Relaxed structures: Im-3m Cr(111) on P63mc CdS(0001)A

4 cells of Cr(111) on 4 of CdS(0001)A, with [01-1] along [11-20]; the film is strained by −0.6% and −0.6% in the plane and +0.6% along its normal. The learned potential PET-MAD placed the film on the substrate, for up to three pairs of terminations. DFT then relaxed up to 6 Å on each side of the interface, with the rest of the substrate held and the rest of the film rigid, and the same atoms of each slab alone.

The strained slab of Im-3m Cr(111) alone (Cr56), relaxed in r2SCAN+rVV10:
56
Lattice="8.2985 0 0 -4.1492 7.1867 0 0 0 25.6" pbc="T T F"
Cr 2.086 1.196 7.256
Cr 6.235 1.196 7.256
Cr 0.011 4.789 7.256
Cr 4.16 4.789 7.256
Cr 0.005 0.001 8.183
Cr 4.154 0.001 8.183
Cr -2.07 3.595 8.183
Cr 2.08 3.595 8.183
Cr 0.01 2.394 8.89
Cr 4.159 2.394 8.89
Cr -2.065 5.987 8.89
Cr 2.085 5.987 8.89
Cr 2.08 1.199 9.829
Cr 6.229 1.199 9.829
Cr 0.005 4.792 9.829
Cr 4.155 4.792 9.829
Cr 0.004 0.002 10.673
Cr 4.154 0.002 10.673
Cr -2.07 3.595 10.673
Cr 2.079 3.595 10.673
Cr 0.002 2.398 11.516
Cr 4.152 2.398 11.516
Cr -2.072 5.992 11.516
Cr 2.077 5.992 11.516
Cr 2.077 1.201 12.382
Cr 6.226 1.201 12.382
Cr 0.002 4.794 12.382
Cr 4.152 4.794 12.382
Cr 0.003 0.002 13.229
Cr 4.153 0.002 13.229
Cr -2.071 3.596 13.229
Cr 2.078 3.596 13.229
Cr 0.003 2.398 14.086
Cr 4.152 2.398 14.086
Cr -2.071 5.991 14.086
Cr 2.078 5.991 14.086
Cr 2.078 1.2 14.943
Cr 6.227 1.2 14.943
Cr 0.003 4.793 14.943
Cr 4.153 4.793 14.943
Cr 0.003 0.002 15.8
Cr 4.153 0.002 15.8
Cr -2.071 3.596 15.8
Cr 2.078 3.596 15.8
Cr 0.003 2.398 16.657
Cr 4.152 2.398 16.657
Cr -2.071 5.991 16.657
Cr 2.078 5.991 16.657
Cr 2.078 1.2 17.514
Cr 6.227 1.2 17.514
Cr 0.003 4.793 17.514
Cr 4.153 4.793 17.514
Cr 0.003 0.002 18.372
Cr 4.153 0.002 18.372
Cr -2.071 3.596 18.372
Cr 2.078 3.596 18.372

The interface (Cd28Cr56S28), relaxed in r2SCAN+rVV10:
112
Lattice="8.2985 0 0 -4.1492 7.1867 0 0 0 48" pbc="T T F"
Cd -0.046 2.396 7.033
S 4.141 4.8 7.979
S 1.917 1.288 8.332
S 6.326 1.283 8.323
S -0.015 4.651 8.324
Cd 4.116 2.537 8.995
Cd 2.183 5.931 8.997
Cd -2.21 5.95 9.005
Cd -0.032 2.422 9.733
S 4.149 2.393 11.605
S -2.072 5.99 11.611
S 2.071 5.99 11.608
S 0.004 2.391 12.105
Cd 2.075 1.198 12.528
Cd 6.224 1.198 12.528
Cd 0 4.791 12.528
Cd 4.149 4.791 12.528
S 2.075 1.198 15.069
S 6.224 1.198 15.069
S 0 4.791 15.069
S 4.149 4.791 15.069
Cd 0 2.396 15.909
Cd 4.149 2.396 15.909
Cd -2.075 5.989 15.909
Cd 2.075 5.989 15.909
S 0 2.396 18.45
S 4.149 2.396 18.45
S -2.075 5.989 18.45
S 2.075 5.989 18.45
Cd 2.075 1.198 19.289
Cd 6.224 1.198 19.289
Cd 0 4.791 19.289
Cd 4.149 4.791 19.289
S 2.075 1.198 21.83
S 6.224 1.198 21.83
S 0 4.791 21.83
S 4.149 4.791 21.83
Cd 0 2.396 22.67
Cd 4.149 2.396 22.67
Cd -2.075 5.989 22.67
Cd 2.075 5.989 22.67
S -0.151 2.341 25.184
S 4.086 2.368 25.219
S -1.952 5.883 25.246
S 2.041 6.118 25.233
Cd 4.139 4.877 25.819
Cd 1.898 1.099 25.853
Cd 6.15 1.239 26.35
Cd 0.915 4.279 26.567
Cd -1.338 5.462 27.819
Cd 3.022 2.987 28.024
S 2.023 0.676 28.664
S 5.487 2.251 28.659
S 4.158 5.488 28.87
S 1.037 6.237 28.933
Cd -0.004 3.183 29.012
Cr -0.01 0.478 29.98
Cr -2.361 4.278 30.048
Cr 4.121 0.783 30.055
Cr 2.213 4.556 30.075
Cr 2.019 1.984 30.832
Cr 6.227 1.921 30.934
Cr -0.116 5.481 30.902
Cr 4.126 5.515 31.176
Cr -0.044 3.119 31.734
Cr 4.07 3.116 31.813
Cr -2.099 6.709 31.779
Cr 2.031 6.76 31.786
Cr -0.033 0.744 32.616
Cr 4.095 0.735 32.598
Cr -2.11 4.309 32.641
Cr 2.013 4.317 32.625
Cr 2.019 1.926 33.465
Cr 6.182 1.93 33.485
Cr -0.048 5.517 33.471
Cr 4.101 5.521 33.548
Cr -0.047 3.123 34.328
Cr 4.1 3.119 34.336
Cr -2.118 6.72 34.328
Cr 2.022 6.721 34.325
Cr -0.046 0.733 35.192
Cr 4.099 0.728 35.185
Cr -2.119 4.32 35.197
Cr 2.02 4.319 35.193
Cr 2.022 1.926 36.04
Cr 6.172 1.926 36.04
Cr -0.052 5.52 36.04
Cr 4.097 5.52 36.04
Cr -0.052 3.124 36.897
Cr 4.097 3.124 36.897
Cr -2.127 6.717 36.897
Cr 2.022 6.717 36.897
Cr -0.052 0.728 37.754
Cr 4.097 0.728 37.754
Cr -2.127 4.322 37.754
Cr 2.022 4.322 37.754
Cr 2.022 1.926 38.611
Cr 6.172 1.926 38.611
Cr -0.052 5.52 38.611
Cr 4.097 5.52 38.611
Cr -0.052 3.124 39.469
Cr 4.097 3.124 39.469
Cr -2.127 6.717 39.469
Cr 2.022 6.717 39.469
Cr -0.052 0.728 40.326
Cr 4.097 0.728 40.326
Cr -2.127 4.322 40.326
Cr 2.022 4.322 40.326
Cr 2.022 1.926 41.183
Cr 6.172 1.926 41.183
Cr -0.052 5.52 41.183
Cr 4.097 5.52 41.183
